Relaxed surfaces of GaFe8 (R-3)

Miller indices refer to the conventional cell with roughly a = 7.0 Å, c = 7.5 Å. A slab's termination, or an adsorbate's site, needn't be the most stable one. Unless it was free, the lattice is the bulk crystal's, which may come from another functional.

A (10-11) slab (32 Fe and 4 Ga atoms, net moment 80.7 μB), relaxed in RPBE:
36
Lattice="4.8061 0 0 0.8822 9.5716 0 0 0 23.6626" pbc="T T F"
Ga 0.087 0.189 7.118
Fe 4.024 2.73 7.716
Fe 4.443 7.611 7.657
Fe 2.557 0.672 8.106
Fe 3.143 5.456 8.166
Fe 1.76 3.394 8.613
Fe 2.198 8.114 8.622
Fe 0.89 6.043 9.162
Fe 0.458 1.331 9.268
Fe 4.372 3.981 9.692
Fe 4.819 8.779 9.666
Fe 3.034 1.933 10.213
Fe 3.495 6.73 10.204
Fe 2.218 4.633 10.747
Fe 2.674 9.405 10.763
Fe 0.898 2.608 11.319
Fe 1.329 7.384 11.276
Ga 4.368 0.48 11.817
Ga 4.803 5.273 11.846
Fe 3.467 3.145 12.343
Fe 3.918 7.941 12.386
Fe 2.147 1.12 12.916
Fe 2.573 5.919 12.899
Fe 1.331 3.82 13.449
Fe 1.753 8.595 13.459
Fe 4.799 1.772 13.97
Fe 5.235 6.546 13.997
Fe 3.907 4.422 14.394
Fe 4.357 9.281 14.5
Fe 2.605 2.36 15.049
Fe 3.049 7.211 15.041
Fe 1.222 0.297 15.497
Fe 1.808 5.081 15.556
Fe 0.341 3.023 15.947
Fe 0.804 7.713 16.006
Ga 4.278 5.564 16.545

A (10-11) slab with N added as an adsorbate (64 Fe, 8 Ga and 1 N atoms, net moment 160.3 μB), relaxed in RPBE with the first 46 atoms held:
73
Lattice="9.6122 0 0 0.8822 9.5716 0 0 0 23.6626" pbc="T T F"
Ga 0.087 0.189 5.868
Ga 4.893 0.189 5.868
Fe 4.443 7.611 6.407
Fe 9.249 7.611 6.407
Fe 4.024 2.73 6.466
Fe 8.831 2.73 6.466
Fe 2.557 0.672 6.856
Fe 7.363 0.672 6.856
Fe 3.143 5.456 6.916
Fe 7.949 5.456 6.916
Fe 1.76 3.394 7.363
Fe 6.566 3.394 7.363
Fe 2.198 8.114 7.372
Fe 7.004 8.114 7.372
Fe 0.89 6.043 7.912
Fe 5.697 6.043 7.912
Fe 0.458 1.331 8.018
Fe 5.264 1.331 8.018
Fe 4.372 3.981 8.442
Fe 9.178 3.981 8.442
Fe 4.819 8.779 8.416
Fe 9.625 8.779 8.416
Fe 3.034 1.933 8.963
Fe 7.84 1.933 8.963
Fe 3.495 6.73 8.954
Fe 8.301 6.73 8.954
Fe 2.218 4.633 9.497
Fe 7.024 4.633 9.497
Fe 2.674 9.405 9.513
Fe 7.48 9.405 9.513
Fe 1.329 7.384 10.026
Fe 6.135 7.384 10.026
Fe 0.898 2.608 10.069
Fe 5.704 2.608 10.069
Ga 4.368 0.48 10.567
Ga 9.174 0.48 10.567
Ga 4.803 5.273 10.596
Ga 9.609 5.273 10.596
Fe 3.467 3.145 11.093
Fe 8.273 3.145 11.093
Fe 3.918 7.941 11.136
Fe 8.724 7.941 11.136
Fe 2.573 5.919 11.649
Fe 7.379 5.919 11.649
Fe 2.147 1.12 11.666
Fe 6.953 1.12 11.666
Fe 1.34 3.813 12.208
Fe 6.151 3.832 12.199
Fe 1.751 8.59 12.211
Fe 6.552 8.593 12.22
Fe 4.841 1.818 12.595
Fe 9.599 1.774 12.715
Fe 5.235 6.547 12.745
Fe 10.045 6.545 12.747
Fe 3.91 4.423 13.138
Fe 8.726 4.414 13.147
Fe 4.37 9.334 13.336
Fe 9.13 9.288 13.271
Fe 2.647 2.324 13.81
Fe 7.426 2.362 13.82
Fe 3.067 7.216 13.812
Fe 7.867 7.2 13.795
Fe 1.154 0.28 14.236
Fe 5.955 0.328 14.269
Fe 1.826 5.065 14.311
Fe 6.617 5.059 14.299
N 4.25 1.306 14.356
Fe 0.376 3.018 14.694
Fe 5.124 2.997 14.713
Fe 5.65 7.642 14.768
Fe 0.794 7.702 14.759
Ga 4.296 5.516 15.305
Ga 9.088 5.54 15.301

A (10-11) slab with N added as an adsorbate (64 Fe, 8 Ga and 1 N atoms, net moment 159.8 μB), relaxed in RPBE with the first 46 atoms held:
73
Lattice="9.6122 0 0 0.8822 9.5716 0 0 0 23.6626" pbc="T T F"
Ga 0.087 0.189 5.868
Ga 4.893 0.189 5.868
Fe 4.443 7.611 6.407
Fe 9.249 7.611 6.407
Fe 4.024 2.73 6.466
Fe 8.831 2.73 6.466
Fe 2.557 0.672 6.856
Fe 7.363 0.672 6.856
Fe 3.143 5.456 6.916
Fe 7.949 5.456 6.916
Fe 1.76 3.394 7.363
Fe 6.566 3.394 7.363
Fe 2.198 8.114 7.372
Fe 7.004 8.114 7.372
Fe 0.89 6.043 7.912
Fe 5.697 6.043 7.912
Fe 0.458 1.331 8.018
Fe 5.264 1.331 8.018
Fe 4.372 3.981 8.442
Fe 9.178 3.981 8.442
Fe 4.819 8.779 8.416
Fe 9.625 8.779 8.416
Fe 3.034 1.933 8.963
Fe 7.84 1.933 8.963
Fe 3.495 6.73 8.954
Fe 8.301 6.73 8.954
Fe 2.218 4.633 9.497
Fe 7.024 4.633 9.497
Fe 2.674 9.405 9.513
Fe 7.48 9.405 9.513
Fe 1.329 7.384 10.026
Fe 6.135 7.384 10.026
Fe 0.898 2.608 10.069
Fe 5.704 2.608 10.069
Ga 4.368 0.48 10.567
Ga 9.174 0.48 10.567
Ga 4.803 5.273 10.596
Ga 9.609 5.273 10.596
Fe 3.467 3.145 11.093
Fe 8.273 3.145 11.093
Fe 3.918 7.941 11.136
Fe 8.724 7.941 11.136
Fe 2.573 5.919 11.649
Fe 7.379 5.919 11.649
Fe 2.147 1.12 11.666
Fe 6.953 1.12 11.666
Fe 1.337 3.82 12.21
Fe 6.138 3.821 12.197
Fe 1.749 8.594 12.196
Fe 6.559 8.597 12.206
Fe 4.805 1.766 12.727
Fe 9.587 1.78 12.699
Fe 5.236 6.548 12.743
Fe 10.046 6.548 12.748
Fe 3.913 4.42 13.144
Fe 8.71 4.431 13.135
Fe 9.172 9.272 13.238
Fe 4.354 9.273 13.252
Fe 2.654 2.335 13.819
Fe 7.423 2.372 13.795
Fe 3.051 7.214 13.789
Fe 7.87 7.206 13.786
Fe 6.058 0.293 14.237
Fe 1.23 0.264 14.277
Fe 1.804 5.091 14.292
Fe 6.624 5.085 14.305
Fe 0.331 3.041 14.727
Fe 5.165 3.04 14.699
Fe 0.839 7.736 14.765
Fe 5.642 7.706 14.751
N 1.563 1.787 15.167
Ga 4.293 5.582 15.281
Ga 9.095 5.568 15.286

A (10-11) slab (64 Fe and 8 Ga atoms, net moment 161.8 μB), relaxed in RPBE with the first 46 atoms held:
72
Lattice="9.6122 0 0 0.8822 9.5716 0 0 0 23.6626" pbc="T T F"
Ga 0.087 0.189 5.868
Ga 4.893 0.189 5.868
Fe 4.443 7.611 6.407
Fe 9.249 7.611 6.407
Fe 4.024 2.73 6.466
Fe 8.831 2.73 6.466
Fe 2.557 0.672 6.856
Fe 7.363 0.672 6.856
Fe 3.143 5.456 6.916
Fe 7.949 5.456 6.916
Fe 1.76 3.394 7.363
Fe 6.566 3.394 7.363
Fe 2.198 8.114 7.372
Fe 7.004 8.114 7.372
Fe 0.89 6.043 7.912
Fe 5.697 6.043 7.912
Fe 0.458 1.331 8.018
Fe 5.264 1.331 8.018
Fe 4.372 3.981 8.442
Fe 9.178 3.981 8.442
Fe 4.819 8.779 8.416
Fe 9.625 8.779 8.416
Fe 3.034 1.933 8.963
Fe 7.84 1.933 8.963
Fe 3.495 6.73 8.954
Fe 8.301 6.73 8.954
Fe 2.218 4.633 9.497
Fe 7.024 4.633 9.497
Fe 2.674 9.405 9.513
Fe 7.48 9.405 9.513
Fe 1.329 7.384 10.026
Fe 6.135 7.384 10.026
Fe 0.898 2.608 10.069
Fe 5.704 2.608 10.069
Ga 4.368 0.48 10.567
Ga 9.174 0.48 10.567
Ga 4.803 5.273 10.596
Ga 9.609 5.273 10.596
Fe 3.467 3.145 11.093
Fe 8.273 3.145 11.093
Fe 3.918 7.941 11.136
Fe 8.724 7.941 11.136
Fe 2.573 5.919 11.649
Fe 7.379 5.919 11.649
Fe 2.147 1.12 11.666
Fe 6.953 1.12 11.666
Fe 1.331 3.821 12.2
Fe 6.138 3.82 12.202
Fe 1.754 8.594 12.212
Fe 6.559 8.594 12.211
Fe 4.796 1.77 12.722
Fe 9.607 1.772 12.722
Fe 5.236 6.544 12.747
Fe 10.041 6.545 12.748
Fe 3.905 4.42 13.144
Fe 8.713 4.42 13.145
Fe 4.356 9.279 13.253
Fe 9.164 9.282 13.254
Fe 2.607 2.357 13.803
Fe 7.412 2.354 13.802
Fe 3.053 7.206 13.793
Fe 7.859 7.209 13.793
Fe 1.221 0.298 14.248
Fe 6.023 0.303 14.245
Fe 1.809 5.077 14.308
Fe 6.619 5.084 14.308
Fe 0.34 3.021 14.699
Fe 5.148 3.025 14.697
Fe 0.81 7.711 14.76
Fe 5.616 7.711 14.756
Ga 4.282 5.559 15.297
Ga 9.088 5.56 15.297
